Relaxed surfaces of PrAu2In4 (Pnma)

Miller indices refer to the conventional cell with roughly a = 18.4 Å, b = 4.6 Å, c = 7.4 Å. A slab's termination, or an adsorbate's site, needn't be the most stable one. Unless it was free, the lattice is the bulk crystal's, which may come from another functional.

A (100) slab (8 Au, 16 In and 4 Pr atoms), relaxed in r2SCAN with the first 13 atoms held:
28
Lattice="4.6522 0 0 0 7.523 0 0 0 32.6853" pbc="T T F"
In 3.489 1.293 12.417
In 3.489 5.726 12.497
Au 1.163 7.245 12.999
Au 3.489 3.484 14.265
In 1.163 1.965 14.766
In 1.163 5.054 14.847
Pr 3.489 7.312 15.623
In 3.489 3.92 17.063
In 1.163 1.019 17.624
Au 1.163 5.666 17.591
In 3.489 6.504 18.922
Au 3.489 1.857 18.955
In 1.163 3.603 19.483
In 1.163 2.859 7.901
In 3.489 7.254 7.86
Au 1.163 5.739 8.494
In 3.489 4.672 9.537
Au 3.489 1.914 9.638
In 1.163 0.379 10.206
Pr 1.163 3.595 11.609
Pr 1.163 0.269 20.923
In 3.489 2.482 21.705
In 3.489 5.621 21.772
Au 1.163 4.057 22.263
Au 3.489 0.308 23.532
In 1.163 1.799 24.299
In 1.163 6.307 24.317
Pr 3.489 4.033 24.625

A (100) slab (8 Au, 16 In and 4 Pr atoms), relaxed in r2SCAN:
28
Lattice="4.6522 0 0 0 7.523 0 0 0 32.8592" pbc="T T F"
In 1.163 1.782 7.981
Au 3.489 3.258 8.075
In 1.163 4.9 8.307
Pr 3.489 7.235 9.081
In 3.489 4.051 10.692
In 1.163 1.084 11.026
Au 1.163 5.719 11.117
In 3.489 6.61 12.433
Au 3.489 1.915 12.464
In 1.163 3.635 13.015
Pr 1.163 0.268 14.398
In 3.489 2.535 15.23
In 3.489 5.629 15.296
Au 1.163 4.112 15.788
Au 3.489 0.35 17.071
In 1.163 1.868 17.564
In 1.163 6.296 17.629
Pr 3.489 4.03 18.461
In 3.489 7.396 19.844
In 1.163 2.848 20.426
Au 1.163 5.677 20.395
Au 3.489 1.957 21.742
In 3.489 4.846 21.833
In 1.163 0.289 22.167
Pr 1.163 3.473 23.779
In 3.489 1.138 24.552
Au 1.163 7.02 24.784
In 3.489 5.544 24.878

A (010) slab (24 Au, 48 In and 12 Pr atoms), relaxed in r2SCAN:
84
Lattice="7.523 0 0 0 18.5653 0 0 0 27.1904" pbc="T T F"
In 6.388 0.509 7.515
In 5.392 3.399 7.461
In 2.378 3.564 7.543
In 4.897 9.792 7.515
In 5.893 12.682 7.461
In 1.383 12.847 7.543
In 7.517 8.049 7.742
In 3.768 17.331 7.742
Au 7.522 5.198 7.889
Pr 4.328 6.527 7.851
Au 3.763 14.481 7.889
Pr 6.957 15.81 7.851
Au 1.809 0.872 8.024
Au 1.953 10.155 8.024
In 3.806 1.336 9.967
Pr 7.503 2.575 9.951
In 1.88 5.61 9.983
In 2.69 8.479 10.045
In 7.479 10.619 9.967
Pr 3.781 11.858 9.951
In 1.881 14.893 9.983
In 1.071 17.761 10.045
Au 4.256 4.078 10.117
Au 7.029 13.361 10.117
Au 5.558 8.63 10.17
Au 5.726 17.913 10.17
In 6.356 5.967 10.258
In 4.928 15.25 10.258
Au 1.877 0.689 12.274
In 2.517 3.399 12.312
Au 1.884 9.971 12.274
In 1.245 12.681 12.312
Au 0.356 5.241 12.448
Au 3.405 14.523 12.448
In 6.505 0.636 12.501
In 5.612 3.515 12.474
Pr 4.003 6.62 12.462
In 7.384 8.072 12.494
In 4.779 9.918 12.501
In 5.673 12.798 12.474
Pr 7.282 15.902 12.462
In 3.901 17.355 12.494
In 3.622 1.211 14.696
Pr 0.241 2.663 14.729
Au 4.118 4.042 14.742
In 1.85 5.767 14.716
In 2.744 8.647 14.69
In 0.139 10.493 14.696
Pr 3.52 11.946 14.729
Au 7.167 13.325 14.742
In 1.911 15.05 14.716
In 1.018 17.93 14.69
In 6.278 5.884 14.878
Au 5.639 8.594 14.916
In 5.006 15.167 14.878
Au 5.646 17.877 14.916
In 2.595 3.316 16.932
In 1.167 12.598 16.932
Au 1.797 0.653 17.02
Au 1.965 9.935 17.02
In 6.452 0.804 17.146
Au 0.494 5.204 17.073
In 4.833 10.087 17.146
Au 3.267 14.487 17.073
In 5.642 3.672 17.207
Pr 3.742 6.707 17.239
In 0.044 7.946 17.223
In 5.643 12.955 17.207
Pr 0.02 15.99 17.239
In 3.717 17.229 17.223
Au 5.57 8.411 19.167
Au 5.714 17.693 19.167
Pr 0.566 2.756 19.339
Au 3.76 4.084 19.302
Pr 3.195 12.038 19.339
Au 0.001 13.367 19.302
In 3.755 1.234 19.448
In 0.006 10.517 19.448
In 6.14 5.718 19.648
In 5.145 15.001 19.648
In 1.63 5.884 19.729
In 2.626 8.773 19.675
In 2.131 15.166 19.729
In 1.135 18.056 19.675

A (111) slab (24 Au, 48 In and 12 Pr atoms), relaxed in r2SCAN:
84
Lattice="8.8452 0 0 2.4468 18.9823 0 0 0 26.8607" pbc="T T F"
In 8.245 12.002 7.912
In 6.365 18.376 8.114
In 2.867 2.204 8.252
Au 8.708 9.315 8.275
In 3.774 14.114 8.293
Pr 7.238 15.152 8.293
In 7.187 4.408 8.484
Pr 1.738 5.366 8.476
In 2.602 8.625 8.921
In 5.886 9.45 8.9
In 2.881 18.892 9.081
Au 5.707 12.311 9.254
Au 0.371 2.696 9.546
Au 10.156 13.367 9.474
Au 4.611 16.571 9.456
Au 4.693 3.849 9.655
In 8.04 7.049 9.687
Au 8.69 18.04 9.748
In 4.636 6.576 10.046
In 10.546 16.02 9.998
In 6.59 1.768 10.119
In 3.192 11.35 10.061
In 7.664 13.409 10.909
Pr 9.13 10.163 11.104
In 6.957 16.378 11.194
Pr 3.643 0.719 11.328
In 2.273 4.008 11.254
Au 1.676 6.808 11.27
Au 6.366 8.152 11.661
In 5.787 10.896 11.823
Pr 4.498 14.203 11.83
In 3.657 17.564 11.922
Pr 7.978 4.693 12.036
In 0.353 1.449 12.107
In 10.213 13.273 12.317
In 4.899 3.634 12.478
In 3.476 8.531 12.514
In 9.205 18.028 12.625
Au 3.169 11.268 13.075
In 8.779 7.722 13.256
Au 10.825 15.803 13.258
Au 6.673 1.716 13.36
Au 7.629 12.318 13.501
In 5.523 6.312 13.605
Au 5.924 17.213 13.603
Au 2.287 2.766 13.786
In 7.544 14.988 14.236
In 1.981 5.503 14.347
In 9.402 10.399 14.383
In 4.088 0.761 14.543
Pr 6.323 9.34 14.825
In 5.103 12.584 14.754
In 4.246 15.452 14.939
In 8.515 3.137 15.038
Pr 3.406 18.813 15.03
Au 7.936 5.882 15.2
Pr 1.814 13.315 15.532
Au 3.78 7.226 15.591
In 3.184 10.026 15.607
In 9.791 16.638 15.667
Pr 5.172 3.871 15.756
In 6.637 0.625 15.951
In 7.712 12.266 16.741
In 2.264 2.684 16.8
In 9.665 7.458 16.815
In 6.202 16.996 16.863
Au 8.059 14.976 17.112
In 6.261 6.985 17.174
Au 9.608 10.184 17.205
Au 5.086 11.338 17.315
Au 4.146 0.666 17.387
Au 3.292 16.445 17.405
Au 8.595 1.723 17.606
In 5.023 14.124 17.78
In 2.855 5.409 17.94
In 8.416 4.583 17.961
Pr 3.719 8.668 18.385
In 7.115 9.626 18.376
Au 5.594 4.719 18.586
In 2.59 11.829 18.609
Pr 9.511 17.864 18.568
In 4.129 18.902 18.568
In 10.384 14.64 18.746
In 6.057 2.031 18.948

A (101) slab (16 Au, 32 In and 8 Pr atoms), relaxed in r2SCAN:
56
Lattice="4.6522 0 0 0 20.0316 0 0 0 28.4968" pbc="T T F"
In 1.163 7.157 7.568
In 1.163 17.085 8.037
In 1.163 4.183 8.092
Pr 1.163 10.465 8.432
In 3.489 13.038 8.41
Pr 1.163 0.66 8.685
Au 3.489 8.23 8.942
Au 1.163 14.457 9.006
Au 3.489 2.928 9.245
Au 3.489 18.401 9.272
In 3.489 5.63 10.212
In 3.489 15.695 10.214
In 1.163 7.873 10.638
In 3.489 10.542 10.558
In 3.489 0.64 10.891
In 1.163 18.138 10.966
In 1.163 3.13 11.177
In 1.163 13.054 11.374
Au 1.163 10.308 12.098
Au 1.163 5.698 12.38
Au 1.163 0.542 12.464
Au 3.489 14.344 12.808
In 1.163 15.863 12.918
Pr 3.489 7.978 13.152
In 3.489 4.587 13.343
In 3.489 11.57 13.355
Pr 3.489 18.128 13.435
In 3.489 1.647 13.693
In 1.163 9.654 14.804
Pr 1.163 13.205 15.062
In 1.163 19.763 15.142
In 1.163 6.715 15.153
Pr 1.163 3.323 15.345
In 3.489 15.47 15.579
Au 1.163 16.989 15.689
Au 3.489 10.76 16.032
Au 3.489 5.603 16.117
Au 3.489 0.994 16.399
In 3.489 18.279 17.123
In 3.489 8.171 17.32
In 3.489 13.195 17.531
In 1.163 10.661 17.606
In 1.163 0.759 17.938
In 3.489 3.428 17.858
In 1.163 5.671 18.285
In 1.163 15.638 18.282
Au 1.163 12.932 19.224
Au 1.163 8.373 19.252
Au 3.489 16.876 19.491
Au 1.163 3.072 19.555
Pr 3.489 10.641 19.812
Pr 3.489 0.836 20.065
In 1.163 18.295 20.086
In 3.489 7.119 20.404
In 3.489 14.248 20.46
In 3.489 4.145 20.929

A (011) slab (24 Au, 48 In and 12 Pr atoms), relaxed in r2SCAN:
84
Lattice="8.8452 0 0 0 18.5653 0 0 0 27.5185" pbc="T T F"
In 5.281 3.371 7.833
In 0.858 5.912 7.833
In 6.416 0.591 8.232
In 1.994 8.692 8.232
Au 2.811 4.102 8.922
Au 7.234 5.181 8.922
In 2.84 1.257 8.973
In 7.263 8.026 8.973
Pr 2.832 11.818 9.018
Pr 7.255 16.03 9.018
In 8.223 12.755 9.151
In 3.801 15.093 9.151
In 0.249 3.236 9.531
In 4.672 6.047 9.531
Au 8.819 0.511 9.805
Au 4.396 8.771 9.805
Au 0.194 10.152 9.861
Au 4.617 17.696 9.861
Au 5.685 13.461 10.47
Au 1.262 14.387 10.47
In 6.16 10.723 10.587
In 1.737 17.125 10.587
Pr 6.134 2.655 11.062
Pr 1.711 6.628 11.062
In 2.833 3.48 11.624
In 7.255 5.803 11.624
In 2.593 9.926 11.595
In 7.016 17.922 11.595
In 3.218 12.94 11.897
In 7.64 14.908 11.897
In 3.672 0.662 12.042
In 8.095 8.62 12.042
In 0.37 1.36 12.621
In 4.793 7.923 12.621
Pr 0.134 11.86 12.691
Pr 4.557 15.988 12.691
Au 0.307 4.14 12.827
Au 4.73 5.143 12.827
In 5.761 12.695 13.339
In 1.338 15.153 13.339
Au 6.374 9.997 13.736
Au 1.951 17.851 13.736
Au 5.952 0.714 13.782
Au 1.529 8.568 13.782
In 6.565 3.412 14.18
In 2.143 5.871 14.18
Au 3.173 13.423 14.691
Au 7.596 14.425 14.691
Pr 3.346 2.577 14.828
Pr 7.769 6.705 14.828
In 3.11 10.643 14.898
In 7.533 17.205 14.898
In 8.654 9.945 15.476
In 4.231 17.903 15.476
In 0.263 3.657 15.621
In 4.686 5.625 15.621
In 0.888 0.643 15.923
In 5.31 8.64 15.923
In 0.648 12.763 15.894
In 5.07 15.085 15.894
Pr 6.192 11.938 16.457
Pr 1.769 15.91 16.457
In 6.166 1.44 16.932
In 1.744 7.842 16.932
Au 6.641 4.179 17.048
Au 2.218 5.104 17.048
Au 3.286 0.869 17.658
Au 7.709 8.413 17.658
Au 3.507 9.794 17.713
Au 7.93 18.054 17.713
In 3.231 12.518 17.987
In 7.654 15.33 17.987
In 4.102 3.473 18.368
In 8.525 5.81 18.368
Pr 0.649 2.535 18.5
Pr 5.071 6.747 18.5
In 0.641 10.539 18.546
In 5.063 17.309 18.546
Au 0.669 13.384 18.596
Au 5.092 14.464 18.596
In 5.91 9.873 19.286
In 1.487 17.975 19.286
In 7.045 12.653 19.685
In 2.622 15.195 19.685

A (210) slab (24 Au, 48 In and 12 Pr atoms), relaxed in r2SCAN:
84
Lattice="7.523 0 0 0 20.7664 0 0 0 28.3326" pbc="T T F"
Pr 3.825 4.597 8.222
Pr 7.46 14.98 8.222
In 7.141 5.84 8.48
In 4.144 16.223 8.48
In 4.603 7.567 8.886
In 6.682 17.95 8.886
Au 4.054 1.345 9.017
Au 7.23 11.728 9.017
In 1.599 2.432 9.216
In 2.162 12.815 9.216
In 6.364 2.839 9.292
In 4.92 13.223 9.292
Au 1.918 7.058 9.495
Au 1.844 17.441 9.495
In 1.43 9.75 10.094
In 2.331 20.133 10.094
In 5.719 9.817 10.28
In 5.565 20.2 10.28
Au 5.367 5.165 10.866
Au 5.917 15.548 10.866
In 2.443 4.808 10.994
In 1.318 15.191 10.994
Au 0.213 1.004 11.284
Au 3.549 11.387 11.284
In 7.424 6.935 11.537
In 3.861 17.318 11.537
Pr 4.304 2.139 11.93
Pr 6.98 12.522 11.93
Pr 3.632 7.976 12.144
Pr 0.129 18.359 12.144
In 7.36 3.605 12.448
In 3.924 13.988 12.448
Au 6.954 9.32 12.831
Au 4.331 19.704 12.831
In 1.967 0.369 13.394
In 1.795 10.752 13.394
Au 1.77 5.345 13.57
In 4.753 5.257 13.579
In 6.532 15.64 13.579
Au 1.991 15.728 13.57
In 6.459 0.452 13.78
In 4.825 10.836 13.78
In 1.064 7.808 14.553
In 2.698 18.191 14.553
Au 5.753 2.915 14.763
In 2.77 3.004 14.754
Au 5.532 13.298 14.763
In 0.991 13.387 14.754
In 5.556 7.891 14.939
In 5.728 18.274 14.939
Au 3.192 9.323 15.501
Au 0.569 19.706 15.501
In 0.163 4.655 15.884
In 3.599 15.038 15.884
Pr 3.891 0.284 16.189
Pr 7.394 10.667 16.189
Pr 3.219 6.121 16.403
Pr 0.543 16.504 16.403
In 0.099 1.326 16.796
In 3.662 11.709 16.796
Au 7.31 7.256 17.048
Au 3.974 17.64 17.048
In 5.08 3.452 17.339
In 6.205 13.835 17.339
Au 2.156 3.095 17.467
Au 1.606 13.479 17.467
In 1.958 8.826 18.053
In 1.804 19.21 18.053
In 5.192 8.893 18.238
In 6.093 19.277 18.238
Au 5.606 1.202 18.837
Au 5.679 11.585 18.837
In 1.159 5.421 19.041
In 2.603 15.804 19.041
In 5.924 5.828 19.117
In 5.361 16.212 19.117
Au 3.469 6.915 19.315
Au 0.293 17.299 19.315
In 2.92 0.693 19.447
In 0.841 11.076 19.447
In 0.382 2.42 19.853
In 3.379 12.804 19.853
Pr 3.698 3.663 20.111
Pr 0.063 14.046 20.111
